Relaxed crystal structures

Ru3IrO8 (Immm), relaxed in r2SCAN:
{"group": "Immm", "cell": {"a": 6.259, "b": 6.347, "c": 6.341}, "sites": [["Ru", "2a", 0, 0, 0], ["Ru", "4f", 0.2507, 0.5, 0], ["Ir", "2b", 0, 0.5, 0.5], ["O", "4i", 0, 0, 0.3058], ["O", "4j", 0.5, 0, 0.3061], ["O", "8n", 0.2496, 0.1941, 0]]}

RuIr3 (Pm-3m), relaxed in r2SCAN:
{"group": "Pm-3m", "cell": {"a": 3.827}, "sites": [["Ru", "1a", 0, 0, 0], ["Ir", "3c", 0, 0.5, 0.5]]}

RuIr11 (P-3m1), relaxed in r2SCAN:
{"group": "P-3m1", "cell": {"a": 5.428, "c": 6.651}, "sites": [["Ru", "1a", 0, 0, 0], ["Ir", "3e", 0.5, 0, 0], ["Ir", "2d", "1/3", "2/3", 0.3305], ["Ir", "6i", 0.8339, 0.1661, 0.3324]]}

RuO2 (Pa-3), no spin, relaxed in r2SCAN:
{"group": "Pa-3", "cell": {"a": 4.838}, "sites": [["Ru", "4a", 0, 0, 0], ["O", "8c", 0.3508, 0.3508, 0.3508]]}

Ir4O (Pm-3m), relaxed in r2SCAN:
{"group": "Pm-3m", "cell": {"a": 4.083}, "sites": [["Ir", "1a", 0, 0, 0], ["Ir", "3c", 0, 0.5, 0.5], ["O", "1b", 0.5, 0.5, 0.5]]}

RuIr11 (Cmmm), relaxed in r2SCAN:
{"group": "Cmmm", "cell": {"a": 11.514, "b": 3.837, "c": 7.68}, "sites": [["Ru", "2a", 0, 0, 0], ["Ir", "4g", 0.3355, 0, 0], ["Ir", "2d", 0, 0, 0.5], ["Ir", "4h", 0.3337, 0, 0.5], ["Ir", "4l", 0, 0.5, 0.2484], ["Ir", "8o", 0.1663, 0, 0.2488]]}

RuIr11 (Cmmm), relaxed in r2SCAN:
{"group": "Cmmm", "cell": {"a": 5.427, "b": 7.679, "c": 8.145}, "sites": [["Ru", "2a", 0, 0, 0], ["Ir", "2b", 0.5, 0, 0], ["Ir", "4k", 0, 0, 0.3324], ["Ir", "4l", 0, 0.5, 0.333], ["Ir", "4f", 0.25, 0.25, 0.5], ["Ir", "8m", 0.25, 0.25, 0.1651]]}

RuIr11 (P-1), relaxed in r2SCAN:
{"group": "P-1", "cell": {"a": 5.428, "b": 6.068, "c": 6.07, "alpha": 95.75, "beta": 77.08, "gamma": 63.46}, "sites": [["Ru", "1a", 0, 0, 0], ["Ir", "1d", 0.5, 0, 0], ["Ir", "2i", 0.2491, 0.5017, -0.0001], ["Ir", "2i", 0.2492, 0.834, 0.3325], ["Ir", "2i", 0.7506, 0.8338, 0.3328], ["Ir", "2i", 0.5015, 0.3329, 0.3311], ["Ir", "2i", 0.0012, 0.3308, 0.3306]]}
